Relaxed structures: R-3m Ba3Nb2O8(0001) on R-3m Ba3As2O8(0001)

1 cell of Ba3Nb2O8(0001) on 1 of Ba3As2O8(0001), with [2-1-10] along [1-210]; the film is strained by −4.2% and −4.2% in the plane and +3.3% along its normal. The learned potential PET-MAD placed the film on the substrate, for up to three pairs of terminations. DFT then relaxed up to 6 Å on each side of the interface, with the rest of the substrate held and the rest of the film rigid, and the same atoms of each slab alone.

The interface (6 As, 18 Ba, 6 Nb and 48 O atoms), relaxed in r2SCAN+rVV10:
78
Lattice="5.7519 0 0 -2.8759 4.9813 0 0 0 56" pbc="T T F"
Ba -2.872 4.979 7.297
O 2.861 0.076 7.725
O 4.256 2.444 7.732
O 1.511 2.469 7.735
As 2.876 1.66 8.325
Ba 0.002 3.325 9.812
O 2.876 4.978 9.754
O 2.876 1.651 10.021
As 0 0 11.447
O 0 1.603 12.003
O -1.488 4.18 12.003
O 1.488 4.18 12.003
Ba 2.876 1.66 12.571
Ba 0 3.321 14.218
O 1.388 0.801 14.786
O 4.364 0.801 14.786
O 2.876 3.378 14.786
As 0 0 15.366
O 0 3.321 16.796
Ba 2.876 1.66 16.928
O 0 0 17.06
As 0 3.321 18.491
O -1.388 2.519 19.07
O 1.388 2.519 19.07
O 0 4.924 19.07
Ba 0 0 19.639
Ba 2.876 1.66 21.285
O -0.002 1.723 21.856
O -1.383 4.117 21.858
O 1.381 4.117 21.857
As -0.001 3.319 22.434
O 2.875 1.656 23.878
Ba 2.872 4.98 23.996
O 0 3.317 24.118
As 2.873 1.656 25.561
O 1.492 0.863 26.145
O 4.25 0.859 26.148
O 2.876 3.248 26.146
Ba -0.005 3.316 26.729
Ba 2.872 4.976 28.309
O -1.392 2.491 28.976
O 1.405 2.524 28.962
O -0.026 4.932 28.962
Nb 2.87 1.654 29.643
O 2.85 4.964 30.89
Ba 0.006 3.321 31.191
O 2.845 1.64 31.501
Nb 2.87 4.975 32.747
O 0.017 1.696 33.43
O -1.419 4.103 33.429
O 1.385 4.143 33.432
Ba 2.871 1.655 34.11
Ba -0.005 3.315 35.626
O 1.485 0.819 36.305
O 4.287 0.868 36.304
O 2.841 3.272 36.31
Nb 2.871 4.976 36.99
O -0.008 3.315 38.24
Ba 2.871 1.652 38.544
O 2.869 4.979 38.847
Nb -0.006 3.315 40.097
O 2.893 0.036 40.781
O 1.457 2.442 40.779
O 4.261 2.483 40.783
Ba 2.871 4.976 41.461
Ba 2.871 1.655 42.977
O -0.035 1.611 43.661
O 1.485 4.14 43.656
O -1.465 4.189 43.654
Nb -0.006 3.315 44.337
O 2.888 1.685 45.546
Ba 2.87 4.959 45.933
O -0.004 3.337 46.202
Nb 2.876 1.656 47.408
O 4.172 0.55 48.082
O 1.266 1.081 48.071
O 3.174 3.326 48.102
Ba 0.002 3.312 48.695

The strained slab of R-3m Ba3Nb2O8(0001) alone (9 Ba, 6 Nb and 24 O atoms), relaxed in r2SCAN+rVV10:
39
Lattice="5.7519 0 0 -2.8759 4.9813 0 0 0 33.6" pbc="T T F"
Ba 2.868 4.969 6.665
O -1.293 2.24 7.229
O 1.56 2.732 7.232
O -0.293 4.956 7.231
Nb 2.868 1.649 7.921
O 2.866 4.971 9.144
Ba -0.009 3.309 9.418
O 2.87 1.648 9.784
Nb 2.867 4.971 11.01
O 0.014 1.692 11.688
O -1.422 4.098 11.686
O 1.382 4.139 11.69
Ba 2.867 1.651 12.367
Ba -0.009 3.311 13.883
O 1.481 0.814 14.563
O 4.283 0.864 14.561
O 2.837 3.267 14.567
Nb 2.867 4.971 15.248
O -0.012 3.311 16.498
Ba 2.867 1.648 16.802
O 2.865 4.974 17.105
Nb -0.009 3.31 18.354
O 2.889 0.032 19.039
O 1.454 2.438 19.037
O 4.258 2.479 19.04
Ba 2.867 4.972 19.718
Ba 2.867 1.651 21.234
O -0.039 1.607 21.918
O 1.481 4.135 21.913
O -1.469 4.185 21.912
Nb -0.009 3.31 22.594
O 2.885 1.68 23.803
Ba 2.867 4.954 24.19
O -0.008 3.333 24.459
Nb 2.872 1.652 25.666
O 4.168 0.546 26.34
O 1.263 1.077 26.328
O 3.171 3.322 26.359
Ba -0.002 3.308 26.953
